Relaxed structures from a DFT study of rutile TiO2 with 2 Al for Ti and 1 O vacancy in 8 formula units; lowest arrangement found, (110) film clamped to the lattice of MoO2

They can include metastable forms, forms that only their symmetry keeps from distorting, and reference structures, such as a clean host or a free molecule. Many lattices were held, and may come from another functional. Learned potentials proposed many of the starting structures, and made any amorphous part.

A crystal, started in the rutile structure (2 Al, 15 O and 6 Ti atoms), relaxed in PBEsol while clamped as a (110) film:
23
Lattice="4.6939 4.6768 0.0734 4.765 -4.765 0 -4.7488 0.0248 -5.5843" pbc="T T T"
O -1.458 -1.578 -5.451
Ti -0.163 -0.177 -5.452
Ti -0.11 4.482 -5.46
O 1.462 -3.391 -5.401
O -1.468 3.151 -5.434
Al 2.035 2.329 -4.321
O 0.968 -1.036 -4.072
O 3.852 0.751 -4.108
O 0.911 3.699 -4.073
Al 2.329 -2.386 -4.024
O -0.843 0.765 -4.012
O 1.733 1.525 -2.778
O 1.498 -3.4 -2.748
O 3.32 -1.56 -2.706
Ti 4.664 -0.074 -2.695
Ti 0.464 0.153 -2.75
O 3.938 -3.976 -1.411
Ti 2.532 -2.699 -1.398
O 0.958 -0.985 -1.378
O 5.705 -1.108 -1.289
O 3.795 0.809 -1.274
Ti 2.196 2.258 -1.081
O 6.138 1.244 0.027

A crystal, started in the rutile structure (2 Al, 15 O and 6 Ti atoms), relaxed in r2SCAN+rVV10 while clamped as a (110) film:
23
Lattice="4.6587 4.6562 0.0846 4.7758 -4.7758 0 -4.7378 0.0392 -5.6043" pbc="T T T"
O -1.45 -1.584 -5.471
Ti -0.157 -0.164 -5.467
Ti -0.129 4.482 -5.463
O 1.475 -3.387 -5.42
O -1.483 3.148 -5.432
Al 1.998 2.333 -4.33
O 0.968 -1.046 -4.082
O 3.845 0.728 -4.109
O 0.893 3.694 -4.079
Al 2.303 -2.372 -4.035
O -0.848 0.737 -4.017
O 1.51 -3.4 -2.761
Ti 0.463 0.139 -2.757
O 1.722 1.525 -2.792
O 3.314 -1.581 -2.721
Ti 4.667 -0.078 -2.697
O 3.947 -3.989 -1.411
Ti 2.558 -2.703 -1.4
O 0.956 -0.989 -1.381
O 5.702 -1.128 -1.289
O 3.776 0.792 -1.275
Ti 2.188 2.252 -1.085
O 6.108 1.224 0.047

A crystal, started in the rutile structure (2 Al, 15 O and 6 Ti atoms), relaxed in LDA while clamped as a (110) film:
23
Lattice="4.6351 4.6185 0.0678 4.7433 -4.7433 0 -4.7066 0.045 -5.5505" pbc="T T T"
O 1.456 -3.376 -5.367
O -1.437 -1.557 -5.429
Ti -0.135 -0.151 -5.427
O -1.467 3.131 -5.401
Ti -0.115 4.455 -5.429
Al 2.012 2.301 -4.297
O 0.962 -1.037 -4.051
O 3.811 0.733 -4.089
Al 2.318 -2.384 -4.002
O -0.846 0.763 -3.989
O 0.891 3.664 -4.048
O 1.709 1.501 -2.766
O 1.492 -3.378 -2.727
O 3.3 -1.559 -2.696
Ti 4.639 -0.075 -2.683
Ti 0.449 0.139 -2.734
O 3.918 -3.957 -1.402
Ti 2.541 -2.666 -1.385
O 0.956 -0.988 -1.368
O 5.659 -1.125 -1.285
O 3.749 0.793 -1.271
Ti 2.171 2.225 -1.079
O 6.069 1.203 0.022
